Relaxed structures from a DFT study of F on O's site in amorphous In-Ga-Zn oxide (In:Ga:Zn = 1:3:2)

They can include metastable forms and reference structures, such as a clean host or a free molecule. Learned potentials proposed many of the starting structures, and made any amorphous part.

A periodic cell (FGa36In12O95Zn24, charge +1), relaxed in r2SCAN:
168
Lattice="12.7676 0 0 0 12.7676 0 0 0 12.7676" pbc="T T T"
Ga 2.447 5.838 0.04
O 8.827 6.144 0.182
O 11.382 0.333 0.356
O 3.525 4.361 0.362
Ga 7.233 7.102 0.408
Ga 9.002 4 0.473
In 12.414 4.324 0.596
O 5.783 6.048 0.764
O 4.32 8.939 0.78
F 7.178 9.995 0.838
Zn 9.49 0.369 0.945
O 0.491 8.461 1.003
O 6.792 0.623 1.088
Ga 11.764 9.489 1.112
Ga 8.995 10.329 1.057
Ga 12.594 1.375 1.242
O 10.021 8.832 1.163
Ga 2.355 9.11 1.179
O 9.024 2.187 1.308
O 11.57 6.33 1.273
O 6.329 3.554 1.487
O 2.521 7.217 1.466
Zn 2.479 12.332 1.639
Ga 5.492 12.259 1.61
O 1.218 5.154 1.713
Zn 4.406 6.981 1.876
Ga 7.303 2.13 1.981
Zn 5.548 9.541 2.035
O 2.514 2.527 2.112
O 11.906 2.882 2.096
Ga 0.535 6.891 2.06
In 9.628 6.698 2.185
O 7.646 7.564 2.192
O 9.377 4.541 2.303
O 0.81 0.351 2.397
O 2.268 10.511 2.354
O 9.073 11.537 2.444
O 4.103 0.112 2.63
Ga 2.646 4.267 2.574
Zn 6.074 4.972 2.685
O 11.857 10.251 2.778
O 5.909 11.108 3.027
O 4.15 5.282 3.066
Ga 10.531 3.408 3.22
O 5.23 8.156 3.333
In 0.772 11.312 3.643
Zn 2.02 1.542 3.71
O 7.108 1.97 3.812
O 0.237 7.569 3.789
Zn 10.413 11.37 3.838
Zn 11.364 8.59 3.948
Zn 7.614 11.043 3.922
Ga 6.938 7.645 3.982
O 9.959 7.239 4.148
O 10.129 1.892 4.238
O 1.833 4.685 4.244
O 6.787 5.792 4.309
Ga 4.199 11.99 4.312
O 11.402 4.423 4.555
O 7.773 9.194 4.584
Zn 3.366 5.833 4.747
O 11.947 12.204 4.747
O 2.333 12.486 4.666
Zn 5.411 1.863 4.765
O 2.938 7.691 4.796
Ga 8.477 1.386 4.86
Ga 4.424 8.715 4.949
O 3.57 2.372 5.003
Ga 0.373 4.004 5.032
O 8.674 12.264 5.013
O 0.686 2.153 5.174
Ga 1.248 8.168 5.223
O 10.68 9.888 5.215
O 3.842 10.393 5.221
O 5.515 0.003 5.392
Zn 10.083 5.709 5.407
O 0.999 10.024 5.461
In 11.619 1.249 5.651
O 8.709 4.376 5.897
Ga 6.961 4.861 5.919
O 5.766 7.899 5.869
In 9.165 8.772 6.057
O 5.8 3.378 6.224
Zn 2.366 1.166 6.374
Ga 3.882 3.485 6.487
Ga 2.394 11.04 6.46
O 3.436 5.279 6.615
In 11.959 10.964 6.56
O 8.412 1.609 6.699
O 0.46 4.62 6.814
O 9.824 7.042 6.877
O 1.008 7.402 6.878
Ga 8.792 12.221 6.897
O 3.406 12.442 7.101
O 10.602 12.592 7.172
O 0.831 12.212 7.288
Ga 5.254 12.378 7.274
O 11.274 2.374 7.362
Zn 9.343 3.316 7.398
Ga 1.809 5.807 7.354
O 8.87 10.307 7.518
Zn 6.762 2.111 7.619
O 6.522 5.708 7.555
Ga 5.84 7.427 7.604
O 2.881 2.586 7.722
O 7.185 12.188 7.757
O 5.303 10.518 7.866
Ga 12.121 3.854 8.025
O 2.395 9.893 7.998
O 11.838 9.598 8.069
Zn 0.787 8.766 8.316
O 5.365 1.157 8.398
O 10.456 4.638 8.432
Ga 7.111 10.391 8.394
O 4.313 7.654 8.606
O 7.041 8.478 8.568
Ga 4.028 9.505 8.726
Zn 10.873 0.942 8.829
O 7.661 3.329 8.927
In 10.078 6.686 8.871
Zn 10.272 10.033 9.064
Ga 1.232 12.315 9.075
O 1.906 5.765 9.161
Ga 6.923 5.011 9.271
In 3.795 1.842 9.504
O 12.63 3.743 9.778
Zn 3.799 6.061 9.771
O 2.882 12.697 9.783
O 12.703 0.823 9.889
O 8.203 6.178 9.871
O 10.204 11.888 9.913
O 9.612 8.471 9.962
O 10.008 2.162 10.098
O 5.37 4.938 10.247
Ga 7.852 8.006 10.187
O 0.794 8.128 10.179
O 7.447 10.607 10.251
O 0.591 11.11 10.299
Zn 10.752 3.973 10.378
Ga 0.577 6.277 10.363
O 11.453 6.257 10.427
Ga 8.257 2.443 10.501
O 4.391 9.933 10.521
Ga 0.654 2.373 10.674
O 2.413 2.733 10.714
O 7.606 0.752 10.831
Ga 8.563 11.957 10.79
Ga 0.629 9.538 11.286
In 11.755 12.116 11.356
O 3.331 6.759 11.494
In 3.291 11.568 11.469
O 4.853 2.196 11.65
Zn 6.133 10.129 11.629
O 6.869 8.217 11.727
Zn 3.881 8.487 11.692
O 7.747 3.617 11.854
Zn 6.077 0.788 11.992
O 0.838 5.492 11.974
Zn 10.622 6.377 12.155
O 2.223 9.842 12.191
O 11.913 10.181 12.198
In 5.563 4.201 12.299
O 10.602 4.235 12.285
O 9.142 11.604 12.505
O 5.219 11.717 12.54
O 0.516 2.454 12.575
O 2.521 0.273 12.68
In 2.903 2.344 12.757

A periodic cell (FGa36In12O95Zn24, charge +1), relaxed in HSE06:
168
Lattice="12.7676 0 0 0 12.7676 0 0 0 12.7676" pbc="T T T"
Ga 2.438 5.838 0.031
O 8.834 6.144 0.181
O 11.391 0.344 0.338
O 3.518 4.364 0.344
Ga 7.24 7.092 0.404
Ga 9.011 3.993 0.47
In 12.417 4.323 0.59
O 5.774 6.061 0.749
O 4.302 8.949 0.802
F 7.203 9.964 0.834
Zn 9.508 0.372 0.953
O 0.487 8.463 1.004
O 6.763 0.65 1.103
Ga 11.77 9.497 1.126
Ga 9.007 10.338 1.053
Ga 12.598 1.38 1.23
O 10.03 8.847 1.175
Ga 2.342 9.118 1.186
O 9.015 2.186 1.305
O 11.573 6.328 1.27
O 6.357 3.582 1.483
O 2.509 7.219 1.452
Ga 5.499 12.255 1.621
O 1.215 5.157 1.699
Zn 2.476 12.345 1.651
Zn 4.394 6.989 1.874
Ga 7.302 2.145 1.985
Zn 5.565 9.528 2.036
O 2.529 2.529 2.099
O 11.902 2.884 2.078
Ga 0.534 6.892 2.054
In 9.633 6.685 2.178
O 7.649 7.527 2.196
O 9.391 4.536 2.292
O 0.802 0.358 2.393
O 2.237 10.519 2.352
O 9.094 11.537 2.441
O 4.107 0.081 2.644
Ga 2.641 4.269 2.555
Zn 6.063 4.99 2.684
O 11.871 10.256 2.789
O 5.944 11.098 3.005
O 4.136 5.285 3.054
Ga 10.541 3.411 3.216
O 5.24 8.153 3.34
Zn 2.002 1.563 3.704
In 0.774 11.324 3.653
O 7.11 1.976 3.813
O 0.253 7.577 3.782
Zn 10.429 11.364 3.84
Zn 11.369 8.585 3.95
Zn 7.632 11.026 3.917
Ga 6.945 7.639 3.984
O 9.975 7.228 4.127
O 10.126 1.903 4.242
O 1.818 4.675 4.221
O 6.773 5.794 4.326
Ga 4.171 12.002 4.335
O 11.401 4.423 4.552
O 7.795 9.173 4.589
Zn 3.334 5.831 4.734
O 2.32 12.507 4.666
Zn 5.412 1.864 4.773
O 2.945 7.695 4.805
O 11.953 12.212 4.758
Ga 8.476 1.386 4.859
Ga 4.428 8.718 4.949
O 3.567 2.372 5.007
Ga 0.367 4.008 5.03
O 8.672 12.269 5.01
O 0.661 2.162 5.159
Ga 1.256 8.175 5.22
O 10.69 9.888 5.219
O 3.831 10.392 5.214
O 5.497 0.006 5.397
Zn 10.076 5.716 5.407
O 1.006 10.029 5.462
In 11.61 1.257 5.64
O 8.697 4.395 5.918
Ga 6.95 4.864 5.931
O 5.768 7.924 5.88
In 9.181 8.783 6.062
O 5.789 3.381 6.232
Zn 2.386 1.147 6.36
Ga 3.872 3.481 6.487
Ga 2.39 11.018 6.487
O 3.406 5.264 6.601
In 11.962 10.976 6.559
O 8.402 1.61 6.693
O 0.455 4.617 6.813
O 9.834 7.061 6.878
O 1.006 7.403 6.868
Ga 8.792 12.221 6.887
O 3.409 12.419 7.098
O 10.598 12.592 7.168
O 0.84 12.185 7.306
Ga 5.256 12.367 7.276
O 11.275 2.369 7.35
Zn 9.341 3.314 7.398
Ga 1.794 5.809 7.354
O 8.868 10.308 7.511
Zn 6.752 2.112 7.625
O 6.503 5.713 7.561
Ga 5.845 7.438 7.606
O 2.893 2.56 7.717
O 7.186 12.179 7.74
O 5.307 10.518 7.885
Ga 12.119 3.844 8.018
O 2.406 9.871 8.009
O 11.838 9.615 8.055
Zn 0.777 8.765 8.318
O 5.361 1.138 8.405
O 10.466 4.638 8.42
Ga 7.118 10.394 8.396
O 4.328 7.659 8.615
O 7.041 8.484 8.575
Ga 4.037 9.503 8.743
Zn 10.881 0.943 8.828
O 7.639 3.331 8.932
In 10.073 6.673 8.862
Zn 10.272 10.03 9.057
Ga 1.223 12.297 9.092
O 1.893 5.779 9.158
Ga 6.912 5.013 9.273
In 3.78 1.801 9.488
O 12.631 3.712 9.764
Zn 3.797 6.074 9.778
O 2.876 12.663 9.797
O 12.704 0.81 9.9
O 8.203 6.175 9.85
O 9.613 8.458 9.941
O 10.203 11.887 9.925
O 9.991 2.176 10.072
Ga 7.859 7.996 10.181
O 0.766 8.138 10.189
O 7.456 10.622 10.246
O 5.378 4.957 10.268
O 0.56 11.1 10.3
Zn 10.764 3.968 10.373
O 11.45 6.249 10.412
Ga 0.573 6.292 10.366
Ga 8.25 2.449 10.499
O 4.394 9.929 10.538
Ga 0.656 2.36 10.675
O 2.418 2.688 10.706
O 7.609 0.76 10.839
Ga 8.565 11.969 10.794
Ga 0.627 9.545 11.3
In 11.747 12.107 11.357
O 3.3 6.773 11.487
In 3.312 11.565 11.489
Zn 6.147 10.128 11.616
O 4.858 2.21 11.662
O 6.887 8.209 11.722
Zn 3.875 8.489 11.72
O 7.756 3.619 11.853
Zn 6.08 0.8 12.005
O 0.829 5.492 11.968
Zn 10.631 6.367 12.153
O 2.22 9.855 12.197
O 11.922 10.194 12.22
In 5.563 4.205 12.304
O 10.61 4.233 12.285
O 9.135 11.614 12.508
O 5.233 11.713 12.549
O 0.523 2.457 12.571
O 2.562 0.275 12.689
In 2.918 2.344 12.746

A periodic cell (FGa36In12O95Zn24, charge -1), relaxed in r2SCAN:
168
Lattice="12.7676 0 0 0 12.7676 0 0 0 12.7676" pbc="T T T"
O 8.825 6.086 0.183
O 3.514 4.401 0.317
O 11.469 0.27 0.384
Ga 7.232 7.035 0.431
Ga 8.995 3.976 0.455
In 12.412 4.3 0.6
O 5.734 6.038 0.761
O 4.247 8.741 0.773
Zn 9.578 0.323 0.936
O 0.45 8.446 0.911
O 4.318 11.509 0.904
O 6.57 0.646 0.982
Ga 2.345 9.059 1.037
F 7.088 9.912 0.998
Ga 11.717 9.482 1.052
Ga 8.876 10.3 1.07
Ga 12.723 1.321 1.236
O 8.998 2.118 1.21
O 11.535 6.344 1.224
O 9.965 8.834 1.174
O 2.441 7.128 1.411
O 6.439 3.607 1.452
Zn 2.442 12.059 1.479
Ga 7.289 2.08 1.879
O 1.048 5.1 1.866
Zn 4.372 7.053 1.92
Zn 5.205 9.892 1.91
Ga 0.528 6.891 1.997
Ga 5.331 12.58 1.963
O 2.484 2.597 2.093
O 11.918 2.785 2.081
In 9.643 6.64 2.199
O 7.663 7.401 2.218
O 9.439 4.471 2.291
O 0.951 0.295 2.407
O 2.231 10.328 2.409
O 9.025 11.545 2.438
Ga 2.575 4.332 2.59
Zn 6.052 5.006 2.643
O 11.845 10.261 2.716
O 4.124 5.323 3.048
O 4.262 0.627 3.192
Ga 10.588 3.351 3.222
O 5.239 8.337 3.267
O 5.77 11.243 3.256
Zn 2.286 1.427 3.641
In 0.794 11.266 3.643
O 7.099 1.883 3.723
O 0.26 7.584 3.739
Zn 10.405 11.362 3.795
Ga 6.887 7.688 3.929
Zn 11.394 8.599 3.878
Zn 7.57 11.03 3.918
O 10.026 7.207 4.15
O 10.127 1.853 4.237
O 1.875 4.696 4.321
O 6.718 5.815 4.304
O 7.821 9.182 4.521
Ga 4.31 11.999 4.542
Zn 5.334 1.816 4.639
O 11.446 4.357 4.574
O 11.946 12.183 4.715
O 2.356 12.362 4.749
Ga 8.452 1.357 4.822
Zn 3.417 5.832 4.781
O 2.962 7.691 4.766
Ga 4.424 8.75 4.904
O 8.668 12.243 5.006
O 3.534 2.415 5.079
Ga 0.427 3.943 5.054
O 0.727 2.099 5.22
Ga 1.262 8.152 5.192
O 10.694 9.877 5.154
Zn 10.127 5.672 5.403
O 3.913 10.39 5.413
O 0.987 9.993 5.464
O 5.59 0.079 5.617
In 11.638 1.222 5.645
O 5.785 7.935 5.82
O 8.713 4.368 5.863
Ga 6.965 4.864 5.884
In 9.211 8.724 5.985
O 5.819 3.377 6.2
Zn 2.345 1.231 6.39
Ga 3.924 3.503 6.533
In 11.948 10.931 6.532
Ga 2.366 11.098 6.468
O 8.398 1.601 6.663
O 3.469 5.301 6.655
O 0.479 4.596 6.833
O 9.821 7.004 6.864
O 1.026 7.394 6.857
Ga 8.794 12.228 6.882
O 3.382 12.504 7.165
O 10.609 12.576 7.16
O 11.262 2.369 7.348
O 0.791 12.195 7.28
Zn 9.332 3.306 7.382
Ga 1.814 5.805 7.361
O 8.89 10.267 7.437
Ga 5.239 12.421 7.424
O 6.528 5.708 7.523
Ga 5.829 7.417 7.545
Zn 6.736 2.116 7.566
O 2.93 2.619 7.781
O 7.247 12.178 7.837
Ga 12.11 3.845 8.025
O 11.766 9.492 7.977
O 2.358 9.922 8.005
O 5.296 10.601 8.077
Zn 0.761 8.775 8.303
Ga 7.173 10.345 8.315
O 10.451 4.644 8.418
O 5.425 1.173 8.532
O 4.284 7.644 8.503
O 7.023 8.457 8.529
Zn 10.874 0.927 8.821
Ga 3.961 9.474 8.761
O 7.664 3.329 8.89
In 10.057 6.698 8.87
Zn 10.287 10.027 9.055
Ga 1.216 12.282 9.072
Ga 6.929 5.013 9.249
O 1.89 5.78 9.173
In 3.776 1.817 9.556
Zn 3.799 6.095 9.732
O 12.621 3.731 9.776
O 8.192 6.199 9.839
O 2.809 12.694 9.837
O 12.685 0.816 9.892
O 10.188 11.875 9.9
O 9.571 8.482 9.957
O 10.004 2.171 10.057
O 0.407 11.033 10.128
O 5.37 4.946 10.214
Ga 7.799 8.041 10.195
O 0.782 8.15 10.175
O 7.502 10.535 10.197
Zn 10.746 3.968 10.369
Ga 0.57 6.31 10.383
O 11.446 6.259 10.425
Ga 8.249 2.432 10.476
O 4.339 9.803 10.544
Ga 0.65 2.355 10.672
O 2.396 2.774 10.714
Zn 5.766 11.152 10.754
Ga 8.565 11.93 10.805
O 7.66 0.754 10.885
Ga 0.651 9.585 11.268
In 11.752 12.095 11.339
O 3.45 6.9 11.424
In 3.401 11.68 11.611
O 4.843 2.21 11.675
O 6.758 8.022 11.704
Zn 4.738 8.283 11.727
Zn 5.904 0.592 11.8
O 7.759 3.642 11.799
O 0.888 5.548 12.004
O 11.851 10.148 12.132
Zn 10.616 6.362 12.155
In 5.571 4.188 12.276
O 10.61 4.213 12.277
O 2.086 10.122 12.271
O 9.137 11.564 12.517
O 0.482 2.48 12.559
O 2.293 0.366 12.667
Ga 2.567 5.928 12.673
In 2.881 2.378 12.759

A periodic cell (FGa36In12O95Zn24, charge -1), relaxed in HSE06:
168
Lattice="12.7676 0 0 0 12.7676 0 0 0 12.7676" pbc="T T T"
O 8.834 6.081 0.186
O 3.509 4.407 0.299
O 11.478 0.282 0.369
Ga 7.242 7.024 0.433
Ga 9.008 3.97 0.451
In 12.42 4.299 0.594
O 5.739 6.04 0.763
O 4.24 8.744 0.783
Zn 9.59 0.327 0.935
O 0.452 8.449 0.912
O 4.323 11.509 0.92
O 6.556 0.656 1
Ga 2.344 9.067 1.038
F 7.107 9.9 1.015
Ga 11.728 9.489 1.061
Ga 8.888 10.303 1.067
Ga 12.73 1.326 1.229
O 8.988 2.117 1.205
O 11.539 6.343 1.227
O 9.98 8.846 1.173
O 2.436 7.134 1.404
O 6.436 3.612 1.453
Zn 2.441 12.059 1.472
O 1.056 5.107 1.842
Ga 7.284 2.089 1.88
Zn 4.366 7.056 1.918
Zn 5.209 9.892 1.913
Ga 0.53 6.894 1.993
Ga 5.333 12.573 1.978
O 2.499 2.601 2.075
O 11.919 2.788 2.068
In 9.651 6.622 2.196
O 7.678 7.382 2.22
O 9.453 4.464 2.284
O 0.951 0.299 2.402
O 2.21 10.336 2.403
O 9.039 11.534 2.44
Ga 2.569 4.33 2.577
Zn 6.036 5.009 2.644
O 11.86 10.263 2.724
O 4.108 5.322 3.042
O 4.266 0.618 3.203
Ga 10.6 3.35 3.221
O 5.249 8.332 3.274
O 5.778 11.243 3.265
Zn 2.305 1.428 3.625
In 0.799 11.278 3.647
O 7.103 1.887 3.723
O 0.274 7.589 3.736
Zn 10.42 11.351 3.795
Ga 6.896 7.681 3.924
Zn 11.401 8.593 3.88
Zn 7.583 11.013 3.915
O 10.039 7.196 4.133
O 10.127 1.86 4.241
O 1.853 4.68 4.3
O 6.708 5.816 4.313
O 7.835 9.161 4.531
Zn 5.334 1.81 4.644
O 11.444 4.351 4.575
Ga 4.307 11.998 4.553
O 11.951 12.189 4.722
O 2.356 12.363 4.75
Ga 8.452 1.356 4.82
Zn 3.377 5.83 4.769
O 2.967 7.697 4.776
Ga 4.434 8.746 4.908
O 8.664 12.246 5.002
O 3.529 2.411 5.078
Ga 0.42 3.936 5.062
O 0.706 2.098 5.234
Ga 1.268 8.161 5.19
O 10.704 9.873 5.159
Zn 10.123 5.678 5.406
O 3.91 10.384 5.403
O 0.991 9.999 5.46
O 5.58 0.08 5.623
In 11.626 1.224 5.643
O 5.788 7.946 5.831
O 8.701 4.39 5.885
Ga 6.953 4.868 5.892
In 9.226 8.732 5.989
O 5.806 3.384 6.204
Zn 2.345 1.216 6.38
Ga 3.912 3.496 6.53
In 11.954 10.942 6.527
Ga 2.368 11.087 6.473
O 3.435 5.283 6.642
O 8.389 1.604 6.655
O 0.468 4.595 6.836
O 1.023 7.395 6.847
O 9.839 7.026 6.869
Ga 8.792 12.225 6.872
O 3.385 12.489 7.16
O 10.603 12.575 7.155
O 11.255 2.365 7.342
O 0.796 12.182 7.289
Zn 9.325 3.306 7.385
Ga 1.797 5.806 7.363
O 8.886 10.265 7.43
Ga 5.238 12.412 7.425
O 6.512 5.71 7.528
Ga 5.833 7.424 7.549
Zn 6.726 2.117 7.567
O 2.94 2.597 7.776
O 7.246 12.169 7.817
Ga 12.102 3.836 8.023
O 11.775 9.523 7.973
O 2.367 9.908 7.999
O 5.3 10.604 8.098
Zn 0.758 8.779 8.301
Ga 7.179 10.347 8.317
O 10.455 4.645 8.415
O 5.418 1.161 8.532
O 4.292 7.646 8.506
O 7.018 8.463 8.539
Zn 10.874 0.927 8.823
Ga 3.963 9.471 8.768
O 7.643 3.328 8.898
In 10.048 6.686 8.868
Zn 10.283 10.024 9.049
Ga 1.205 12.274 9.079
O 1.875 5.796 9.171
Ga 6.917 5.013 9.251
In 3.763 1.784 9.542
Zn 3.793 6.106 9.739
O 12.617 3.702 9.766
O 8.188 6.196 9.822
O 2.797 12.68 9.838
O 12.681 0.808 9.901
O 9.565 8.471 9.94
O 10.189 11.875 9.915
O 9.981 2.178 10.04
O 0.4 11.035 10.139
O 5.377 4.963 10.233
Ga 7.799 8.029 10.193
O 0.77 8.165 10.182
O 7.505 10.556 10.19
Zn 10.752 3.956 10.368
Ga 0.564 6.331 10.386
O 11.444 6.263 10.414
Ga 8.236 2.433 10.479
O 4.335 9.796 10.546
Ga 0.653 2.345 10.673
O 2.399 2.742 10.704
Zn 5.756 11.157 10.715
Ga 8.565 11.938 10.811
O 7.655 0.754 10.889
Ga 0.659 9.597 11.277
In 11.749 12.091 11.339
O 3.444 6.903 11.431
In 3.414 11.691 11.618
O 4.843 2.234 11.684
O 6.772 8.012 11.708
Zn 4.738 8.285 11.737
Zn 5.901 0.616 11.819
O 7.765 3.642 11.804
O 0.882 5.556 11.997
Zn 10.628 6.357 12.158
O 11.871 10.166 12.151
In 5.568 4.196 12.282
O 10.623 4.214 12.278
O 2.096 10.133 12.273
O 9.131 11.571 12.521
O 0.487 2.485 12.555
O 2.32 0.377 12.668
In 2.895 2.384 12.746
Ga 2.557 5.931 12.672
